Relaxed crystal structures

Eu2Ni3Sb4 (P-4m2), relaxed in r2SCAN:
{"group": "P-4m2", "cell": {"a": 4.35, "c": 10.603}, "sites": [["Eu", "2g", 0, 0.5, 0.2569], ["Ni", "1a", 0, 0, 0], ["Ni", "1b", 0.5, 0.5, 0], ["Ni", "1c", 0.5, 0.5, 0.5], ["Sb", "2g", 0, 0.5, 0.6061], ["Sb", "2g", 0, 0.5, 0.8833]]}

La2NiSb4 (P-4m2), relaxed in r2SCAN:
{"group": "P-4m2", "cell": {"a": 4.407, "c": 9.99}, "sites": [["La", "2g", 0, 0.5, 0.2638], ["Ni", "1c", 0.5, 0.5, 0.5], ["Sb", "1a", 0, 0, 0], ["Sb", "1b", 0.5, 0.5, 0], ["Sb", "2g", 0, 0.5, 0.6168]]}

Ni3Sb3Te (P3m1), relaxed in r2SCAN:
{"group": "P3m1", "cell": {"a": 3.899, "c": 10.495}, "sites": [["Sb", "1b", "1/3", "2/3", 0], ["Ni", "1a", 0, 0, 0.1209], ["Sb", "1c", "2/3", "1/3", 0.2349], ["Ni", "1a", 0, 0, 0.3658], ["Sb", "1b", "1/3", "2/3", 0.4886], ["Ni", "1a", 0, 0, 0.6113], ["Te", "1c", "2/3", "1/3", 0.7299]]}

Ni4Sb3Te3 (Pm), relaxed in r2SCAN:
{"group": "Pm", "cell": {"a": 6.675, "b": 3.874, "c": 8.666, "beta": 105.08}, "sites": [["Sb", "1a", 0.3333, 0, 0], ["Te", "1b", 0.8347, 0.5, 0.0031], ["Ni", "1a", 0.0481, 0, 0.1541], ["Ni", "1b", 0.5553, 0.5, 0.1537], ["Sb", "1a", 0.767, 0, 0.3138], ["Sb", "1b", 0.2699, 0.5, 0.2993], ["Ni", "1a", 0.1569, 0, 0.4659], ["Ni", "1b", 0.6564, 0.5, 0.4718], ["Te", "1a", 0.5383, 0, 0.6187], ["Te", "1b", 0.0445, 0.5, 0.6186]]}

Ni3BiSb2Te (P3m1), relaxed in r2SCAN:
{"group": "P3m1", "cell": {"a": 3.91, "c": 10.804}, "sites": [["Bi", "1b", "1/3", "2/3", 0], ["Ni", "1a", 0, 0, 0.1343], ["Sb", "1c", "2/3", "1/3", 0.2404], ["Ni", "1a", 0, 0, 0.3692], ["Sb", "1b", "1/3", "2/3", 0.4872], ["Ni", "1a", 0, 0, 0.6067], ["Te", "1c", "2/3", "1/3", 0.721]]}

Ni2PdSb3Te (P3m1), relaxed in r2SCAN:
{"group": "P3m1", "cell": {"a": 3.95, "c": 10.558}, "sites": [["Sb", "1b", "1/3", "2/3", 0], ["Pd", "1a", 0, 0, 0.1346], ["Sb", "1c", "2/3", "1/3", 0.276], ["Ni", "1a", 0, 0, 0.3951], ["Sb", "1b", "1/3", "2/3", 0.5161], ["Ni", "1a", 0, 0, 0.6385], ["Te", "1c", "2/3", "1/3", 0.7561]]}

Ni3Pd2Sb6 (P-3m1), relaxed in r2SCAN:
{"group": "P-3m1", "cell": {"a": 3.958, "c": 15.768}, "sites": [["Ni", "1a", 0, 0, 0], ["Sb", "2d", "1/3", "2/3", 0.0813], ["Ni", "2c", 0, 0, 0.1618], ["Sb", "2d", "2/3", "1/3", 0.2406], ["Pd", "2c", 0, 0, 0.3354], ["Sb", "2d", "1/3", "2/3", 0.4282]]}

Ni3Cu2Sb6 (P-3m1), relaxed in r2SCAN:
{"group": "P-3m1", "cell": {"a": 3.985, "c": 15.174}, "sites": [["Ni", "1a", 0, 0, 0], ["Sb", "2d", "1/3", "2/3", 0.0843], ["Ni", "2c", 0, 0, 0.1679], ["Sb", "2d", "2/3", "1/3", 0.2478], ["Cu", "2c", 0, 0, 0.3381], ["Sb", "2d", "1/3", "2/3", 0.4292]]}

Ni3Pd2Sb6 (P3m1), relaxed in r2SCAN:
{"group": "P3m1", "cell": {"a": 3.958, "c": 16.015}, "sites": [["Sb", "1b", "1/3", "2/3", 0], ["Ni", "1a", 0, 0, 0.0782], ["Sb", "1c", "2/3", "1/3", 0.1495], ["Pd", "1a", 0, 0, 0.2489], ["Sb", "1b", "1/3", "2/3", 0.3403], ["Pd", "1a", 0, 0, 0.4324], ["Sb", "1c", "2/3", "1/3", 0.526], ["Ni", "1a", 0, 0, 0.6029], ["Sb", "1b", "1/3", "2/3", 0.6867], ["Ni", "1a", 0, 0, 0.7617], ["Sb", "1c", "2/3", "1/3", 0.8405]]}
